Relaxed crystal structures

Y2BiI (P4/mmm), relaxed in r2SCAN:
{"group": "P4/mmm", "cell": {"a": 4.424, "c": 6.251}, "sites": [["Y", "1a", 0, 0, 0], ["Bi", "1c", 0.5, 0.5, 0], ["Y", "1d", 0.5, 0.5, 0.5], ["I", "1b", 0, 0, 0.5]]}

AcThBiTe (P4/mmm), relaxed in PBEsol:
{"group": "P4/mmm", "cell": {"a": 4.595, "c": 6.514}, "sites": [["Th", "1a", 0, 0, 0], ["Bi", "1c", 0.5, 0.5, 0], ["Ac", "1d", 0.5, 0.5, 0.5], ["Te", "1b", 0, 0, 0.5]]}

AcThBiTe (P4/mmm), relaxed in r2SCAN:
{"group": "P4/mmm", "cell": {"a": 4.674, "c": 6.572}, "sites": [["Th", "1a", 0, 0, 0], ["Te", "1c", 0.5, 0.5, 0], ["Ac", "1d", 0.5, 0.5, 0.5], ["Bi", "1b", 0, 0, 0.5]]}

Ac2BiI (R-3m), relaxed in r2SCAN:
{"group": "R-3m", "cell": {"a": 4.924, "c": 22.667}, "sites": [["Ac", "6c", 0, 0, 0.2548], ["Bi", "3a", 0, 0, 0], ["I", "3b", 0, 0, 0.5]]}

Y2BiI (R-3m), relaxed in r2SCAN:
{"group": "R-3m", "cell": {"a": 4.544, "c": 21.494}, "sites": [["Y", "6c", 0, 0, 0.2622], ["Bi", "3a", 0, 0, 0], ["I", "3b", 0, 0, 0.5]]}
